Relaxed structures from a DFT study of a Si dangling bond (backed by two O and one Si) near the interface of SiO2 on Si0.75Ge0.25(110) strained to Si

They can include metastable forms and reference structures, such as a clean host or a free molecule. Learned potentials proposed many of the starting structures, and made any amorphous part.

A reaction's end (FGe24H7O73Si128), relaxed in r2SCAN:
233
Lattice="10.8886 0 0 0 11.5491 0 -0.1192 0.8476 31.2664" pbc="T T T"
Si 1.494 0.326 0.615
Si 7.931 2.159 0.638
Si 1.503 4.093 0.551
Si 7.963 6.079 0.633
Si 1.458 7.902 0.642
Si 2.853 6.037 0.678
Si 2.724 9.883 0.698
Si 2.899 2.205 0.777
Si 6.682 4.134 0.837
Si 6.709 8.037 0.832
Si 8.072 9.94 0.801
Si 6.626 0.216 0.855
Si 0.004 0.302 2.501
Si 9.494 2.2 2.456
Si 0.016 4.12 2.457
Si 9.494 6.025 2.462
Ge 0.015 7.952 2.564
Si 9.538 9.924 2.616
Si 4.025 6.05 2.709
Si 3.985 9.905 2.689
Si 5.345 0.247 2.784
Si 4.045 2.182 2.79
Ge 5.399 4.124 2.808
Ge 5.394 7.996 2.786
Si 1.238 0.269 4.538
Si 8.159 2.192 4.463
Si 1.284 4.159 4.488
Si 8.2 6.043 4.49
Si 6.785 0.288 4.615
Ge 2.611 2.198 4.645
Si 2.667 6.047 4.601
Si 1.298 7.943 4.604
Ge 2.643 9.9 4.631
Ge 8.184 9.902 4.598
Si 6.856 4.129 4.655
Si 6.823 7.946 4.665
Si 10.851 0.244 6.505
Ge 9.467 2.169 6.476
Ge -0.021 4.149 6.491
Si 4.081 6.042 6.501
Si 9.496 6.087 6.461
Si -0.026 7.978 6.545
Si 5.457 0.256 6.557
Ge 4.076 2.206 6.588
Si 5.47 4.143 6.552
Si 5.434 7.97 6.565
Si 4.081 9.897 6.557
Si 9.512 9.888 6.575
Ge 8.124 6.06 8.418
Ge 1.346 0.266 8.466
Si 6.792 0.264 8.485
Si 2.703 2.219 8.529
Si 8.127 2.188 8.464
Si 1.336 4.105 8.474
Si 6.776 4.1 8.489
Ge 2.719 6.048 8.47
Si 1.339 7.994 8.471
Si 6.75 8.004 8.519
Si 2.739 9.873 8.496
Si 8.147 9.896 8.493
Si 9.492 2.185 10.389
Si -0.01 4.085 10.403
Si 4.08 6.083 10.426
Ge 9.545 6.06 10.393
Si 0.02 8.017 10.426
Si 9.516 9.898 10.409
Si -0.031 11.818 10.434
Ge 5.409 11.813 10.441
Si 4.015 2.2 10.462
Ge 5.42 4.122 10.456
Si 5.432 7.985 10.474
Si 4.038 9.861 10.465
Si 8.138 2.19 12.319
Si 1.324 4.1 12.343
Si 2.684 2.186 12.393
Si 6.787 4.092 12.41
Ge 2.682 6.062 12.35
Ge 8.14 6.051 12.379
Si 1.313 8.018 12.4
Si 6.749 7.991 12.431
Si 2.713 9.898 12.415
Ge 8.168 9.897 12.383
Si 1.349 11.803 12.355
Si 6.781 11.832 12.396
Si 4.063 2.17 14.302
Ge 9.527 2.214 14.251
Si 0.015 4.15 14.287
Si 5.433 4.071 14.331
Ge 4.106 6.064 14.331
Si 9.537 6.062 14.301
Si -0.02 7.979 14.348
Ge 0.023 11.779 14.347
Si 5.425 11.824 14.318
Si 5.433 8.031 14.393
Si 4.039 9.918 14.387
Si 9.493 9.864 14.371
Si 1.466 4.095 16.141
Ge 8.091 6.051 16.194
Si 6.762 11.825 16.249
Si 2.788 2.166 16.263
Ge 8.207 2.19 16.27
Si 6.75 4.09 16.268
Si 2.736 6.032 16.266
Si 8.085 9.908 16.257
Si 1.361 11.847 16.337
Ge 1.318 7.972 16.355
Si 6.701 8.015 16.388
Si 2.721 9.922 16.378
Si 9.538 5.942 18.045
Si 0.199 4.183 18.056
Si 4.126 2.178 18.217
Si 9.671 2.323 18.18
Si 5.457 4.108 18.242
Si 4.044 5.984 18.206
Si 10.676 7.981 18.237
Si 9.418 9.971 18.165
Si 5.466 11.795 18.209
Si -0.025 11.811 18.265
Si 5.298 7.941 18.369
Si 4.015 9.975 18.383
O 8.611 5.516 19.348
H 3.205 2.164 19.393
O 8.643 2.76 19.399
O 1.078 4.294 19.465
O 6.449 11.73 19.533
O 6.4 4.113 19.606
O 3.117 5.974 19.569
O 8.537 10.097 19.56
O 0.866 11.584 19.632
O 6.114 7.666 19.799
O 3.151 10.293 19.766
Si 7.982 4.143 19.935
Si 1.914 5.315 20.412
Si 0.287 7.926 20.515
Si 7.438 10.856 20.463
Si 1.789 10.65 20.585
O 0.972 6.51 20.95
O 1.108 9.242 20.983
H 9.845 7.97 21.151
Si 6.12 8.186 21.325
O 6.662 9.712 21.308
O 8.311 4.17 21.494
O 8.101 11.89 21.513
O 2.488 4.511 21.679
O 4.641 8.211 21.997
O 1.969 11.46 21.964
O 7.005 7.205 22.296
O 3.111 2.104 22.596
O 4.954 3.999 22.568
Si 3.36 3.695 22.741
Si 7.711 0.849 22.998
O 6.63 2.043 22.977
Si 8.741 4.614 22.96
O 9.215 6.191 23.06
Si 2.097 0.981 23.169
H 10.776 6.928 23.33
F 0.521 7.619 23.427
O 9.986 3.746 23.476
Si 8.082 7.3 23.515
O 0.72 1.705 23.632
Si 6.09 3.432 23.588
Si 4.449 8.343 23.604
O 8.41 8.886 23.676
O 9.042 1.299 23.767
O 7.372 4.406 23.814
O 7.016 11.191 23.785
O 3.224 9.305 23.966
Si 10.226 2.301 24.185
O 4.123 6.872 24.217
O 5.828 8.931 24.24
O 2.946 4.064 24.274
H 0.502 9.19 24.404
Si 7.221 9.74 24.421
O 2.684 11.788 24.485
O 0.8 9.995 24.849
O 5.355 3.271 25.031
Si 2.384 10.263 24.97
O 7.811 6.852 25.063
Si 3.914 3.807 25.559
O 10.134 2.536 25.792
Si 3.624 6.703 25.756
O 2.024 6.94 25.878
O 7.574 9.955 25.982
O 10.285 7.122 26.124
O 9.041 4.869 26.33
O 4.041 5.239 26.311
Si 8.803 6.469 26.296
H 6.632 0.731 26.494
O 3.279 2.694 26.525
O 2.872 10.032 26.506
O 4.388 7.858 26.578
Si 0.804 7.047 26.927
Si 9.46 3.436 26.959
Si 6.751 10.918 27.013
O 5.304 10.279 27.235
Si 4.065 9.276 27.291
O 8.13 2.786 27.629
O 8.134 7.042 27.644
O 1.377 1.324 27.785
Si 2.653 2.295 27.947
O 0.868 5.786 27.917
O 0.997 8.329 27.876
O 10.475 3.598 28.211
O 7.478 10.926 28.456
O 9.87 12.055 28.549
O 2.175 3.646 28.711
O 9.674 9.452 28.713
Si 0.79 4.475 28.829
O 3.832 8.867 28.846
O 3.735 1.495 28.852
O 7.387 4.949 28.924
Si 7.455 3.349 28.992
Si 7.422 6.548 29
Si 0.545 12.141 28.958
O 5.93 2.842 29.077
O 5.913 7.138 29.084
Si 0.351 9.2 29.051
O 1.112 10.631 29.127
Si 8.935 10.843 29.096
Si 4.756 7.983 29.848
Si 4.799 2.071 29.922
O 8.309 2.907 30.311
O 8.316 6.981 30.294
O 0.671 1.351 30.387
O 0.542 4.857 30.383
O 0.475 8.524 30.514
O 3.782 6.971 30.659
O 8.869 10.932 30.705
O 5.513 0.909 30.79
H 3.553 10.747 30.828
O 4 3.063 30.92
O 5.507 9.001 30.854
H 5.591 5.028 30.985

A reaction's end (FGe24H7O73Si128), relaxed in r2SCAN:
233
Lattice="10.8886 0 0 0 11.5491 0 -0.1192 0.8476 31.2664" pbc="T T T"
Si 1.503 4.095 0.545
Si 1.492 0.322 0.615
Si 7.933 2.158 0.626
Si 7.969 6.076 0.624
Si 1.461 7.9 0.649
Si 2.857 6.035 0.681
Si 2.725 9.881 0.698
Si 6.631 0.213 0.847
Si 2.898 2.204 0.768
Si 6.685 4.133 0.83
Si 6.715 8.033 0.841
Si 8.075 9.935 0.806
Si 9.496 2.199 2.448
Si 0.007 0.302 2.502
Si 0.019 4.118 2.454
Si 9.498 6.023 2.457
Ge 0.018 7.95 2.569
Si 9.542 9.923 2.619
Si 4.029 6.047 2.711
Si 3.99 9.903 2.686
Si 5.348 0.247 2.777
Si 4.047 2.181 2.781
Ge 5.404 4.122 2.803
Ge 5.397 7.993 2.79
Si 1.243 0.269 4.536
Si 8.163 2.192 4.457
Si 1.288 4.157 4.484
Si 8.204 6.042 4.486
Si 6.787 0.287 4.61
Ge 2.617 2.198 4.639
Si 2.671 6.045 4.601
Si 1.303 7.942 4.608
Ge 2.648 9.9 4.629
Ge 8.187 9.902 4.598
Si 6.859 4.128 4.651
Si 6.827 7.944 4.667
Si 10.856 0.244 6.502
Ge 9.471 2.168 6.47
Ge -0.016 4.149 6.487
Si 5.475 4.143 6.549
Si 4.086 6.041 6.5
Si 9.501 6.086 6.458
Si -0.021 7.978 6.548
Si 5.462 0.256 6.553
Ge 4.082 2.206 6.583
Si 5.439 7.97 6.566
Si 4.086 9.897 6.555
Si 9.517 9.888 6.574
Ge 8.131 6.061 8.416
Ge 1.351 0.266 8.463
Si 6.798 0.264 8.481
Si 2.708 2.219 8.522
Si 8.133 2.188 8.458
Si 1.341 4.105 8.471
Si 6.782 4.101 8.485
Ge 2.723 6.049 8.469
Si 1.344 7.994 8.475
Si 6.756 8.004 8.519
Si 2.744 9.873 8.494
Si 8.153 9.896 8.491
Si 9.497 2.186 10.384
Si -0.003 4.085 10.4
Si 4.087 6.085 10.422
Ge 9.553 6.062 10.391
Si 0.029 8.017 10.435
Si 9.523 9.897 10.407
Si -0.025 11.818 10.431
Ge 5.414 11.813 10.435
Si 4.022 2.2 10.454
Ge 5.426 4.124 10.451
Si 5.439 7.986 10.474
Si 4.044 9.861 10.461
Si 8.139 2.191 12.31
Si 1.335 4.104 12.338
Ge 2.694 6.065 12.348
Si 1.358 11.802 12.349
Si 2.692 2.187 12.382
Si 6.793 4.097 12.404
Ge 8.147 6.055 12.377
Si 1.323 8.018 12.414
Si 6.752 7.989 12.434
Si 2.723 9.898 12.414
Ge 8.172 9.894 12.378
Si 6.786 11.829 12.39
Ge 9.542 2.22 14.229
Si 4.079 2.171 14.284
Si 5.442 4.075 14.327
Si 0.019 4.156 14.277
Ge 4.107 6.066 14.336
Si 9.542 6.068 14.301
Ge 0.024 11.778 14.334
Si 5.437 11.822 14.315
Si -0.008 7.979 14.369
Si 5.443 8.028 14.404
Si 4.047 9.914 14.388
Si 9.501 9.858 14.363
Si 1.46 4.085 16.135
Si 2.79 2.165 16.229
Ge 8.099 6.06 16.197
Si 8.1 9.902 16.25
Si 6.811 11.843 16.222
Ge 8.245 2.203 16.254
Si 6.768 4.091 16.259
Si 2.718 6.026 16.261
Si 1.374 11.847 16.311
Ge 1.3 7.972 16.41
Si 6.702 8.018 16.41
Si 2.719 9.921 16.373
Si 0.208 4.155 18.063
Si 9.542 5.893 18.051
Si 4.122 2.181 18.171
Si 9.693 2.284 18.181
Si 5.457 4.097 18.217
Si 4.033 5.971 18.186
Si 9.427 9.988 18.161
Si 0.019 11.789 18.248
Si 5.511 11.839 18.159
Si 10.634 7.962 18.311
Si 4.064 10.037 18.334
Si 5.24 7.951 18.365
O 8.613 5.386 19.322
H 3.212 2.149 19.356
O 8.641 2.659 19.4
O 1.061 4.298 19.483
O 8.536 10.221 19.53
O 6.421 11.791 19.532
O 6.387 4.033 19.586
O 3.116 5.948 19.556
O 0.896 11.528 19.619
O 3.314 10.513 19.74
Si 7.964 4.034 19.935
O 5.907 7.638 19.851
H 8.259 7.354 20.022
H 8.427 8.073 20.026
Si 1.925 5.299 20.422
Si 0.461 7.962 20.544
Si 7.409 10.906 20.454
Si 1.921 10.688 20.555
O 1.473 9.168 20.859
O 1.025 6.515 20.997
O 6.638 9.722 21.244
Si 6.035 8.223 21.347
O 8.253 4.073 21.499
F 10.119 8.263 21.503
O 8.058 11.912 21.534
O 2.498 4.482 21.675
O 4.571 8.322 22.045
O 1.974 11.457 21.966
O 6.896 7.242 22.331
O 3.111 2.092 22.62
O 4.946 3.995 22.592
Si 3.357 3.684 22.756
Si 8.707 4.596 22.941
Si 7.679 0.844 23.029
O 6.575 2.014 23.028
O 9.126 6.164 22.97
Si 2.08 0.979 23.175
O 9.966 3.74 23.459
Si 8.061 7.284 23.477
O 0.693 1.695 23.612
Si 6.072 3.421 23.622
Si 4.406 8.378 23.653
O 8.369 8.875 23.679
O 9.012 1.301 23.791
O 7.364 4.37 23.837
O 7 11.174 23.807
O 3.143 9.284 24.046
Si 10.207 2.305 24.176
O 4.105 6.884 24.229
O 2.923 4.066 24.28
O 5.773 8.966 24.305
Si 7.199 9.724 24.445
O 2.648 11.789 24.503
H 0.311 9.243 24.874
O 0.736 10.103 24.902
O 7.81 6.84 25.04
Si 2.337 10.285 25.029
O 5.329 3.288 25.065
Si 3.88 3.814 25.574
O 10.141 2.545 25.786
Si 3.588 6.711 25.76
O 1.983 6.962 25.848
O 7.576 9.941 26.003
O 10.274 7.169 26.117
O 9.073 4.888 26.335
O 3.984 5.248 26.327
Si 8.797 6.48 26.274
H 6.64 0.721 26.518
O 3.245 2.694 26.53
O 4.334 7.861 26.602
O 2.833 10.051 26.559
Si 0.786 7.038 26.928
Si 9.464 3.443 26.951
Si 6.745 10.903 27.027
O 5.287 10.279 27.227
Si 4.042 9.285 27.315
O 8.124 2.801 27.61
O 8.123 7.044 27.627
O 1.365 1.311 27.795
O 0.857 5.759 27.886
O 0.995 8.306 27.895
Si 2.638 2.286 27.956
O 10.465 3.584 28.22
O 7.462 10.897 28.477
O 9.856 12.037 28.55
O 2.164 3.633 28.729
O 9.669 9.434 28.714
Si 0.78 4.466 28.829
O 3.73 1.488 28.851
O 7.374 4.954 28.917
O 3.829 8.883 28.873
Si 7.449 3.354 28.978
Si 7.418 6.553 28.987
Si 0.529 12.129 28.964
O 5.926 2.838 29.065
O 5.912 7.151 29.079
Si 0.343 9.186 29.063
O 1.099 10.619 29.135
Si 8.926 10.823 29.102
Si 4.8 2.067 29.915
Si 4.759 7.987 29.858
O 8.304 2.91 30.297
O 8.314 6.983 30.283
O 0.654 1.339 30.393
O 0.538 4.874 30.376
O 0.467 8.515 30.527
O 3.788 6.968 30.664
O 8.876 10.913 30.711
O 5.517 0.907 30.782
H 3.554 10.747 30.827
O 4.003 3.059 30.915
O 5.511 9.001 30.866
H 5.592 5.027 30.981

A reaction's end (FGe24H7O73Si128), relaxed in r2SCAN:
233
Lattice="10.8886 0 0 0 11.5491 0 -0.1192 0.8476 31.2664" pbc="T T T"
Si 1.503 4.094 0.546
Si 1.494 0.322 0.615
Si 7.934 2.157 0.626
Si 7.966 6.075 0.636
Si 1.462 7.9 0.649
Si 2.857 6.033 0.684
Si 2.727 9.881 0.698
Si 6.631 0.213 0.845
Si 2.899 2.204 0.768
Si 6.684 4.13 0.835
Si 6.715 8.034 0.844
Si 8.076 9.935 0.806
Si 9.496 2.197 2.448
Si 0.007 0.299 2.501
Si 0.019 4.115 2.455
Si 9.499 6.021 2.462
Ge 0.018 7.948 2.569
Si 9.542 9.921 2.619
Si 4.029 6.045 2.712
Si 3.99 9.902 2.687
Si 5.349 0.244 2.775
Si 4.046 2.178 2.782
Ge 5.402 4.119 2.806
Ge 5.397 7.992 2.793
Si 1.242 0.265 4.536
Si 8.163 2.187 4.457
Si 1.289 4.153 4.485
Si 8.204 6.038 4.489
Si 6.788 0.283 4.609
Ge 2.617 2.193 4.64
Si 2.67 6.041 4.602
Si 1.303 7.938 4.607
Ge 2.648 9.896 4.629
Ge 8.187 9.898 4.599
Si 6.86 4.123 4.652
Si 6.828 7.94 4.668
Si 10.855 0.238 6.502
Ge 9.471 2.162 6.47
Ge -0.016 4.143 6.487
Si 5.475 4.137 6.549
Si 4.086 6.035 6.5
Si 9.502 6.08 6.458
Si -0.022 7.972 6.547
Si 5.463 0.25 6.552
Ge 4.082 2.2 6.582
Si 5.439 7.964 6.567
Si 4.087 9.891 6.555
Si 9.517 9.882 6.575
Ge 8.131 6.053 8.416
Ge 1.351 0.258 8.461
Si 6.798 0.256 8.48
Si 2.708 2.211 8.521
Si 8.133 2.18 8.458
Si 1.341 4.098 8.47
Si 6.782 4.093 8.485
Ge 2.723 6.041 8.467
Si 1.344 7.987 8.473
Si 6.756 7.997 8.52
Si 2.744 9.865 8.492
Si 8.153 9.889 8.492
Si 9.498 2.177 10.382
Si -0.003 4.076 10.399
Ge 5.425 4.115 10.45
Si 4.086 6.076 10.421
Ge 9.553 6.053 10.389
Si 0.029 8.008 10.432
Si 9.523 9.888 10.408
Si -0.025 11.809 10.429
Ge 5.414 11.804 10.434
Si 4.021 2.191 10.452
Si 5.439 7.977 10.474
Si 4.045 9.852 10.459
Si 8.139 2.18 12.308
Si 1.335 4.093 12.337
Ge 2.694 6.055 12.346
Si 1.358 11.792 12.347
Si 2.692 2.176 12.381
Si 6.793 4.086 12.402
Ge 8.146 6.044 12.372
Si 1.323 8.008 12.409
Si 6.751 7.979 12.434
Si 2.723 9.888 12.41
Ge 8.172 9.883 12.381
Si 6.787 11.819 12.388
Ge 9.54 2.208 14.227
Si 4.082 2.159 14.281
Si 0.017 4.144 14.274
Si 5.445 4.064 14.326
Ge 4.109 6.055 14.331
Si 9.54 6.057 14.295
Ge 0.022 11.767 14.33
Si 5.439 11.809 14.314
Si -0.011 7.967 14.362
Si 5.443 8.018 14.405
Si 9.498 9.847 14.369
Si 4.047 9.903 14.382
Si 1.459 4.069 16.13
Si 2.79 2.151 16.221
Ge 8.099 6.058 16.19
Si 6.807 11.829 16.226
Ge 8.243 2.19 16.252
Si 6.775 4.082 16.256
Si 2.719 6.008 16.254
Si 8.101 9.89 16.262
Si 1.373 11.834 16.304
Ge 1.302 7.956 16.396
Si 6.699 8.01 16.415
Si 2.714 9.908 16.362
Si 9.535 5.887 18.046
Si 0.201 4.148 18.052
Si 4.117 2.167 18.165
Si 9.69 2.271 18.178
Si 5.464 4.074 18.212
Si 4.045 5.949 18.172
Si 9.427 9.977 18.177
Si 0.018 11.782 18.238
Si 5.495 11.818 18.158
Si 10.644 7.951 18.303
Si 4.045 10.018 18.328
Si 5.228 7.939 18.369
O 8.598 5.335 19.278
H 3.207 2.146 19.35
O 8.642 2.621 19.407
O 1.049 4.294 19.477
O 3.134 5.91 19.546
O 6.401 11.762 19.533
O 6.381 3.989 19.591
O 8.561 10.251 19.552
O 0.891 11.545 19.618
O 3.282 10.473 19.734
Si 7.963 4.004 19.924
O 5.846 7.635 19.871
F 8.329 7.704 20.293
Si 1.94 5.274 20.411
Si 0.491 7.946 20.537
Si 7.401 10.898 20.46
Si 1.905 10.704 20.561
H 9.089 7.912 20.824
O 1.408 9.209 20.921
O 1.076 6.509 21.004
O 6.639 9.717 21.265
Si 6.005 8.226 21.359
O 8.27 4.072 21.488
H 10.219 8.147 21.464
O 8.041 11.921 21.53
O 2.494 4.445 21.663
O 4.53 8.387 22.04
O 1.979 11.493 21.96
O 6.763 7.228 22.423
O 4.951 4.023 22.59
O 3.154 2.091 22.653
Si 3.368 3.689 22.76
Si 8.705 4.627 22.921
O 9.071 6.217 22.939
Si 7.684 0.876 23.019
O 6.571 2.036 23.025
Si 2.085 1.001 23.18
O 9.979 3.809 23.465
Si 7.97 7.272 23.514
O 0.706 1.751 23.593
Si 6.074 3.445 23.618
Si 4.372 8.42 23.648
O 9.026 1.361 23.747
O 8.317 8.862 23.67
O 7.368 4.394 23.825
O 7.033 11.21 23.825
O 3.092 9.295 24.058
Si 10.217 2.357 24.159
O 4.099 6.918 24.225
O 2.927 4.088 24.277
O 5.725 9.037 24.311
Si 7.174 9.749 24.445
O 2.613 11.8 24.516
O 0.701 10.127 24.945
H 0.265 9.277 25.033
O 5.336 3.313 25.063
O 7.781 6.833 25.077
Si 2.305 10.3 25.052
Si 3.885 3.835 25.571
O 10.143 2.568 25.773
Si 3.585 6.731 25.754
O 1.977 6.966 25.847
O 7.56 9.938 26.005
O 10.268 7.181 26.117
O 9.075 4.898 26.349
O 3.989 5.27 26.322
Si 8.795 6.488 26.296
H 6.64 0.723 26.521
O 3.25 2.712 26.526
O 4.327 7.878 26.604
O 2.825 10.067 26.574
Si 0.782 7.041 26.928
Si 9.467 3.448 26.952
Si 6.741 10.906 27.034
O 5.281 10.291 27.248
Si 4.036 9.297 27.325
O 8.127 2.804 27.61
O 8.135 7.058 27.65
O 1.37 1.319 27.79
O 0.846 5.762 27.886
O 0.994 8.311 27.891
Si 2.643 2.296 27.951
O 10.47 3.58 28.22
O 7.467 10.901 28.478
O 9.861 12.043 28.55
O 2.168 3.643 28.725
O 9.673 9.441 28.713
O 3.734 1.496 28.844
Si 0.78 4.468 28.829
O 7.377 4.957 28.916
O 3.824 8.883 28.88
Si 7.452 3.357 28.978
Si 7.418 6.556 29
Si 0.535 12.135 28.96
O 5.929 2.842 29.064
O 5.911 7.152 29.084
Si 0.347 9.192 29.063
O 1.105 10.625 29.131
Si 8.931 10.829 29.104
Si 4.801 2.07 29.913
Si 4.757 7.987 29.862
O 8.306 2.913 30.297
O 8.314 6.981 30.296
O 0.661 1.343 30.39
O 0.539 4.875 30.377
O 0.472 8.519 30.525
O 3.788 6.965 30.666
O 8.88 10.917 30.712
O 5.518 0.908 30.778
H 3.554 10.748 30.828
O 4.003 3.059 30.914
O 5.51 9.001 30.87
H 5.594 5.028 30.982

A reaction's end (FGe24H7O73Si128), relaxed in r2SCAN:
233
Lattice="10.8886 0 0 0 11.5491 0 -0.1192 0.8476 31.2664" pbc="T T T"
Si 1.506 4.093 0.549
Si 1.496 0.325 0.616
Si 7.935 2.159 0.63
Si 7.97 6.079 0.627
Si 1.464 7.901 0.646
Si 2.86 6.036 0.674
Si 2.728 9.883 0.697
Si 6.632 0.216 0.849
Si 2.902 2.204 0.774
Si 6.687 4.134 0.831
Si 6.714 8.036 0.836
Si 8.076 9.937 0.801
Si 0.007 0.303 2.501
Si 9.497 2.201 2.451
Si 0.019 4.12 2.457
Si 9.498 6.025 2.46
Ge 0.018 7.951 2.565
Si 9.542 9.924 2.615
Si 4.029 6.048 2.706
Si 3.99 9.905 2.687
Si 5.349 0.247 2.779
Si 4.049 2.181 2.786
Ge 5.405 4.123 2.804
Ge 5.396 7.995 2.787
Si 1.24 0.27 4.537
Si 8.162 2.193 4.46
Si 1.287 4.159 4.487
Si 8.202 6.044 4.488
Si 6.787 0.288 4.612
Ge 2.615 2.199 4.642
Si 2.669 6.046 4.598
Si 1.301 7.943 4.604
Ge 2.646 9.901 4.629
Ge 8.186 9.903 4.596
Si 6.858 4.129 4.652
Si 6.825 7.945 4.664
Si 10.852 0.244 6.503
Ge 9.468 2.169 6.473
Ge -0.019 4.15 6.49
Si 5.471 4.143 6.549
Si 4.082 6.042 6.499
Si 9.498 6.087 6.46
Si -0.025 7.979 6.544
Si 5.459 0.257 6.554
Ge 4.077 2.207 6.586
Si 5.435 7.971 6.564
Si 4.082 9.898 6.556
Si 9.513 9.889 6.573
Ge 8.125 6.061 8.417
Ge 1.346 0.267 8.465
Si 6.792 0.265 8.484
Si 2.703 2.22 8.526
Si 8.127 2.188 8.461
Si 1.336 4.106 8.474
Si 6.776 4.101 8.486
Ge 2.719 6.049 8.467
Si 1.339 7.994 8.47
Si 6.75 8.005 8.518
Si 2.739 9.873 8.494
Si 8.147 9.897 8.49
Si 9.491 2.186 10.387
Si -0.011 4.085 10.402
Si 4.079 6.084 10.423
Ge 9.544 6.061 10.393
Si 0.019 8.018 10.425
Si 9.515 9.899 10.405
Si -0.032 11.819 10.432
Ge 5.408 11.814 10.44
Si 4.014 2.201 10.459
Ge 5.42 4.123 10.453
Si 5.431 7.986 10.472
Si 4.038 9.862 10.463
Si 8.136 2.191 12.317
Si 1.321 4.101 12.344
Ge 2.68 6.063 12.347
Si 2.682 2.187 12.389
Si 6.785 4.093 12.407
Ge 8.137 6.053 12.38
Si 1.312 8.019 12.4
Si 6.746 7.991 12.43
Si 2.712 9.899 12.413
Ge 8.164 9.898 12.376
Si 1.348 11.804 12.353
Si 6.778 11.834 12.397
Ge 9.525 2.216 14.249
Si 4.059 2.172 14.298
Si 5.429 4.072 14.327
Si 0.011 4.152 14.289
Ge 4.102 6.066 14.328
Si 9.533 6.063 14.304
Si -0.024 7.98 14.346
Ge 0.02 11.78 14.343
Si 5.422 11.827 14.32
Si 5.431 8.031 14.393
Si 4.037 9.919 14.386
Si 9.49 9.865 14.362
Si 1.457 4.098 16.147
Ge 8.085 6.051 16.197
Si 8.08 9.91 16.242
Si 2.78 2.168 16.255
Ge 8.209 2.193 16.269
Si 6.745 4.089 16.263
Si 2.731 6.032 16.263
Si 1.357 11.848 16.333
Si 6.761 11.831 16.251
Ge 1.313 7.974 16.354
Si 6.698 8.017 16.388
Si 2.718 9.924 16.376
Si 0.196 4.185 18.068
Si 9.521 5.93 18.059
Si 4.113 2.181 18.207
Si 9.668 2.322 18.184
Si 5.447 4.106 18.233
Si 4.042 5.989 18.199
Si 10.645 7.983 18.219
Si 9.402 9.985 18.153
Si 5.461 11.805 18.211
Si -0.027 11.811 18.262
Si 5.297 7.943 18.37
Si 4.019 9.979 18.376
H 3.191 2.167 19.383
O 8.632 2.748 19.397
O 8.601 5.497 19.36
O 1.069 4.307 19.48
O 8.499 10.128 19.524
O 6.386 4.1 19.596
O 3.11 5.984 19.558
O 0.859 11.572 19.632
O 6.419 11.755 19.552
O 6.099 7.664 19.804
O 3.157 10.302 19.759
Si 7.963 4.124 19.945
Si 1.916 5.328 20.416
Si 0.325 7.935 20.464
Si 7.419 10.868 20.462
Si 1.798 10.653 20.581
O 0.984 6.538 20.95
O 1.135 9.23 20.978
F 9.785 8.024 21.165
Si 6.116 8.19 21.331
O 6.647 9.718 21.298
O 8.261 4.129 21.507
O 8.097 11.887 21.515
O 2.503 4.539 21.684
O 4.632 8.224 22.002
O 1.974 11.454 21.962
O 6.988 7.214 22.306
O 3.093 2.116 22.571
O 4.96 3.987 22.579
Si 3.363 3.701 22.74
Si 7.708 0.829 23.007
O 6.615 2.011 22.994
Si 8.729 4.591 22.963
O 9.19 6.146 23.042
Si 2.102 0.983 23.161
O 9.978 3.706 23.45
H 1.014 7.846 23.379
Si 8.114 7.28 23.487
O 0.721 1.677 23.646
Si 6.09 3.406 23.604
H 0.484 7.357 23.554
Si 4.445 8.344 23.609
O 8.418 8.875 23.672
O 9.04 1.266 23.782
O 7.377 4.359 23.847
O 7.015 11.166 23.787
O 3.196 9.285 23.978
Si 10.222 2.28 24.183
O 4.115 6.87 24.217
O 2.942 4.06 24.273
O 5.815 8.934 24.256
Si 7.228 9.716 24.421
O 2.73 11.796 24.466
H 0.381 9.276 24.723
O 0.797 10.131 24.853
O 5.341 3.248 25.042
Si 2.401 10.289 24.976
O 7.828 6.858 25.051
Si 3.905 3.799 25.561
O 10.135 2.532 25.789
Si 3.627 6.698 25.758
O 2.026 6.942 25.883
O 7.59 9.934 25.982
O 10.299 7.153 26.121
O 9.078 4.883 26.329
O 4.037 5.233 26.311
Si 8.817 6.479 26.28
H 6.666 0.72 26.489
O 3.26 2.693 26.526
O 2.878 10.029 26.507
O 4.39 7.851 26.583
Si 0.809 7.041 26.938
Si 9.467 3.44 26.951
Si 6.769 10.905 27.004
O 5.311 10.282 27.214
Si 4.078 9.274 27.288
O 8.129 2.8 27.617
O 8.148 7.043 27.636
O 1.375 1.318 27.791
O 0.862 5.776 27.918
O 1.012 8.323 27.886
Si 2.649 2.292 27.953
O 10.476 3.586 28.213
O 7.48 10.903 28.456
O 9.868 12.046 28.551
O 2.174 3.641 28.722
O 9.683 9.442 28.71
Si 0.786 4.466 28.834
O 3.847 8.877 28.846
O 3.737 1.494 28.851
O 7.389 4.955 28.923
Si 7.457 3.355 28.984
Si 7.433 6.554 28.991
Si 0.541 12.137 28.962
O 5.932 2.845 29.071
O 5.925 7.148 29.08
Si 0.358 9.195 29.057
O 1.114 10.628 29.134
Si 8.937 10.829 29.096
Si 4.766 7.987 29.847
Si 4.804 2.071 29.918
O 8.31 2.908 30.302
O 8.324 6.986 30.289
O 0.665 1.347 30.391
O 0.538 4.856 30.385
O 0.478 8.519 30.52
O 3.788 6.974 30.653
O 8.874 10.918 30.705
O 5.52 0.91 30.784
H 3.557 10.748 30.827
O 4.005 3.061 30.918
O 5.512 9.003 30.858
H 5.593 5.03 30.981
